Relaxed structures: P4/nmm Ta2Se(001) on P-3m1 SnSe2(0001)

8 cells of Ta2Se(001) on 7 of SnSe2(0001), with [010] along [1-100]; the film is strained by −0.3% and −1.4% in the plane and +1.0% along its normal. The learned potential PET-MAD placed the film on the substrate, for up to three pairs of terminations. DFT then relaxed up to 6 Å on each side of the interface, with the rest of the substrate held and the rest of the film rigid, and the same atoms of each slab alone.

The interface (88 Se, 28 Sn and 64 Ta atoms), relaxed in r2SCAN+rVV10:
180
Lattice="0 6.6416 0 -13.4208 -3.3208 0 0 0 56" pbc="T T F"
Se -11.496 -2.209 6.988
Se -13.413 1.112 6.988
Se -9.579 1.112 6.988
Se -5.744 1.112 6.988
Se -1.91 1.112 6.988
Se -7.662 4.433 6.988
Se -3.827 4.433 6.988
Sn -13.413 -3.318 8.556
Sn -11.496 0.003 8.556
Sn -7.661 0.003 8.556
Sn -3.827 0.003 8.556
Sn -9.578 3.324 8.556
Sn -5.744 3.324 8.556
Sn -1.909 3.324 8.556
Se -13.416 -1.104 10.129
Se -9.581 -1.104 10.129
Se -5.747 -1.104 10.129
Se -11.499 2.217 10.129
Se -7.664 2.217 10.129
Se -3.83 2.217 10.129
Se -1.912 5.537 10.129
Se -11.504 -2.214 13.162
Se -9.586 1.107 13.162
Se -5.752 1.107 13.162
Se -1.917 1.107 13.162
Se -7.669 4.428 13.162
Se -3.835 4.428 13.162
Se 0 4.428 13.162
Sn -11.504 0 14.738
Sn -7.669 0 14.738
Sn -3.835 0 14.738
Sn 0 0 14.738
Sn -9.586 3.321 14.738
Sn -5.752 3.321 14.738
Sn -1.917 3.321 14.738
Se -9.586 -1.107 16.313
Se -5.752 -1.107 16.313
Se -11.504 2.214 16.313
Se -7.669 2.214 16.313
Se -3.835 2.214 16.313
Se 0 2.214 16.313
Se -1.917 5.535 16.313
Se -11.504 -2.214 19.382
Se -9.586 1.107 19.382
Se -5.752 1.107 19.382
Se -1.917 1.107 19.382
Se -7.669 4.428 19.382
Se -3.835 4.428 19.382
Se 0 4.428 19.382
Sn -11.504 0 20.958
Sn -7.669 0 20.958
Sn -3.835 0 20.958
Sn 0 0 20.958
Sn -9.586 3.321 20.958
Sn -5.752 3.321 20.958
Sn -1.917 3.321 20.958
Se -9.586 -1.107 22.533
Se -5.752 -1.107 22.533
Se -11.504 2.214 22.533
Se -7.669 2.214 22.533
Se -3.835 2.214 22.533
Se 0 2.214 22.533
Se -1.917 5.535 22.533
Se -11.504 -2.216 25.563
Se -9.59 1.096 25.565
Se -5.754 1.093 25.567
Se -1.918 1.097 25.566
Se -7.671 4.433 25.561
Se -3.838 4.433 25.561
Se -0.004 4.425 25.563
Sn -11.503 -0.007 27.127
Sn -7.67 -0.01 27.129
Sn -3.839 -0.01 27.13
Sn -9.591 3.317 27.125
Sn -5.755 3.319 27.125
Sn -1.919 3.318 27.125
Sn -0.006 6.634 27.127
Se -13.403 -1.12 28.72
Se -9.573 -1.112 28.733
Se -5.755 -1.107 28.74
Se -11.527 2.2 28.721
Se -7.682 2.194 28.712
Se -3.828 2.195 28.712
Se -1.937 5.53 28.733
Se -10.793 0.528 31.731
Se -7.438 0.528 31.73
Se -4.082 0.528 31.73
Se -0.726 0.528 31.732
Se -10.791 3.849 31.733
Se -7.436 3.848 31.734
Se -4.083 3.848 31.734
Se -0.728 3.849 31.733
Ta -12.468 -1.132 32.964
Ta -9.113 -1.131 32.967
Ta -5.76 -1.13 32.968
Ta -12.472 2.188 32.963
Ta -9.116 2.187 32.96
Ta -5.76 2.186 32.958
Ta -2.403 2.187 32.96
Ta -2.406 5.511 32.967
Ta -10.792 0.527 34.595
Ta -7.437 0.527 34.595
Ta -4.082 0.527 34.595
Ta -0.726 0.527 34.595
Ta -10.792 3.848 34.596
Ta -7.437 3.848 34.595
Ta -4.082 3.848 34.595
Ta -0.727 3.848 34.596
Ta -12.47 -1.133 36.129
Ta -9.114 -1.133 36.129
Ta -5.759 -1.133 36.129
Ta -12.47 2.187 36.129
Ta -9.114 2.187 36.129
Ta -5.759 2.187 36.129
Ta -2.404 2.187 36.129
Ta -2.404 5.508 36.129
Ta -10.792 0.527 37.771
Ta -7.437 0.527 37.771
Ta -4.082 0.527 37.771
Ta -0.727 0.527 37.771
Ta -10.792 3.848 37.771
Ta -7.437 3.848 37.771
Ta -4.082 3.848 37.771
Ta -0.727 3.848 37.771
Se -12.47 -1.133 39.001
Se -9.114 -1.133 39.001
Se -5.759 -1.133 39.001
Se -12.47 2.187 39.001
Se -9.114 2.187 39.001
Se -5.759 2.188 39.001
Se -2.404 2.187 39.001
Se -2.404 5.508 39.001
Se -10.792 0.527 41.801
Se -7.437 0.527 41.801
Se -4.082 0.527 41.801
Se -0.727 0.527 41.801
Se -10.792 3.848 41.801
Se -7.437 3.848 41.801
Se -4.082 3.848 41.801
Se -0.727 3.848 41.801
Ta -12.47 -1.133 43.031
Ta -9.114 -1.133 43.031
Ta -5.759 -1.133 43.031
Ta -12.47 2.187 43.031
Ta -9.114 2.187 43.031
Ta -5.759 2.187 43.031
Ta -2.404 2.187 43.031
Ta -2.404 5.508 43.031
Ta -10.792 0.527 44.673
Ta -7.437 0.527 44.673
Ta -4.082 0.527 44.673
Ta -0.726 0.527 44.673
Ta -10.792 3.848 44.673
Ta -7.437 3.848 44.673
Ta -4.082 3.848 44.673
Ta -0.726 3.848 44.673
Ta -12.469 -1.133 46.201
Ta -9.114 -1.133 46.201
Ta -5.758 -1.133 46.201
Ta -12.469 2.188 46.201
Ta -9.114 2.188 46.201
Ta -5.758 2.188 46.201
Ta -2.403 2.188 46.201
Ta -2.403 5.508 46.201
Ta -10.795 0.524 47.815
Ta -7.439 0.524 47.815
Ta -4.084 0.524 47.815
Ta -0.729 0.524 47.815
Ta -10.795 3.845 47.815
Ta -7.439 3.845 47.815
Ta -4.084 3.845 47.815
Ta -0.729 3.845 47.815
Se -12.472 -1.131 49.04
Se -9.117 -1.131 49.04
Se -5.762 -1.131 49.04
Se -12.472 2.189 49.04
Se -9.117 2.189 49.04
Se -5.762 2.189 49.04
Se -2.406 2.189 49.04
Se -2.406 5.51 49.04

The strained slab of P4/nmm Ta2Se(001) alone (32 Se and 64 Ta atoms), relaxed in r2SCAN+rVV10:
96
Lattice="0 6.6416 0 -13.4208 -3.3208 0 0 0 30.72" pbc="T T F"
Se -10.791 0.521 6.681
Se -7.436 0.521 6.681
Se -4.08 0.521 6.681
Se -0.725 0.521 6.681
Se -10.791 3.842 6.681
Se -7.436 3.842 6.681
Se -4.08 3.842 6.681
Se -0.725 3.842 6.681
Ta -12.469 -1.139 7.925
Ta -9.114 -1.139 7.925
Ta -5.758 -1.139 7.925
Ta -12.469 2.182 7.925
Ta -9.114 2.182 7.925
Ta -5.758 2.182 7.925
Ta -2.403 2.182 7.925
Ta -2.403 5.503 7.925
Ta -10.791 0.521 9.554
Ta -7.436 0.521 9.554
Ta -4.08 0.521 9.554
Ta -0.725 0.521 9.554
Ta -10.791 3.842 9.554
Ta -7.436 3.842 9.554
Ta -4.08 3.842 9.554
Ta -0.725 3.842 9.554
Ta -12.468 -1.139 11.089
Ta -9.113 -1.139 11.089
Ta -5.758 -1.139 11.089
Ta -12.468 2.181 11.089
Ta -9.113 2.181 11.089
Ta -5.758 2.181 11.089
Ta -2.403 2.181 11.089
Ta -2.403 5.502 11.089
Ta -10.791 0.521 12.731
Ta -7.435 0.521 12.731
Ta -4.08 0.521 12.731
Ta -0.725 0.521 12.731
Ta -10.791 3.842 12.731
Ta -7.435 3.842 12.731
Ta -4.08 3.842 12.731
Ta -0.725 3.842 12.731
Se -12.468 -1.139 13.961
Se -9.113 -1.139 13.961
Se -5.758 -1.139 13.961
Se -12.468 2.181 13.961
Se -9.113 2.181 13.961
Se -5.758 2.181 13.961
Se -2.403 2.181 13.961
Se -2.403 5.502 13.961
Se -10.791 0.521 16.76
Se -7.435 0.521 16.76
Se -4.08 0.521 16.76
Se -0.725 0.521 16.76
Se -10.791 3.842 16.76
Se -7.435 3.842 16.76
Se -4.08 3.842 16.76
Se -0.725 3.842 16.76
Ta -12.468 -1.139 17.991
Ta -9.113 -1.139 17.991
Ta -5.758 -1.139 17.991
Ta -12.468 2.181 17.991
Ta -9.113 2.181 17.991
Ta -5.758 2.181 17.991
Ta -2.403 2.181 17.991
Ta -2.403 5.502 17.991
Ta -10.79 0.521 19.632
Ta -7.435 0.521 19.632
Ta -4.08 0.521 19.632
Ta -0.725 0.521 19.632
Ta -10.79 3.842 19.632
Ta -7.435 3.842 19.632
Ta -4.08 3.842 19.632
Ta -0.725 3.842 19.632
Ta -12.467 -1.139 21.16
Ta -9.112 -1.139 21.16
Ta -5.757 -1.139 21.16
Ta -12.467 2.182 21.16
Ta -9.112 2.182 21.16
Ta -5.757 2.182 21.16
Ta -2.402 2.182 21.16
Ta -2.402 5.503 21.16
Ta -10.793 0.518 22.775
Ta -7.438 0.518 22.775
Ta -4.083 0.518 22.775
Ta -0.728 0.518 22.775
Ta -10.793 3.839 22.775
Ta -7.438 3.839 22.775
Ta -4.083 3.839 22.775
Ta -0.728 3.839 22.775
Se -12.47 -1.137 24
Se -9.115 -1.137 24
Se -5.76 -1.137 24
Se -12.47 2.183 24
Se -9.115 2.183 24
Se -5.76 2.183 24
Se -2.405 2.183 24
Se -2.405 5.504 24
